Relaxed structures from a DFT study of these cases:
- solid TiCl4; molecular crystal, 4 formula units per primitive cell
- gaseous TiCl4; 4 formula units per primitive cell

They can include metastable forms, forms that only their symmetry keeps from distorting, and reference structures, such as a clean host or a free molecule. Many lattices were held, and may come from another functional.

The crystal (TiCl4), relaxed in rev-vdW-DF2 with the lattice free:
{"group": "P2_1/c", "cell": {"a": 9.651, "b": 6.463, "c": 9.66, "beta": 102.08}, "sites": [["Cl", "4e", 0.075, 0.0834, 0.6948], ["Cl", "4e", 0.1888, 0.6036, 0.574], ["Cl", "4e", 0.3078, 0.0801, 0.4523], ["Cl", "4e", 0.4319, 0.5768, 0.3088], ["Ti", "4e", 0.2503, 0.5781, 0.1314]]}
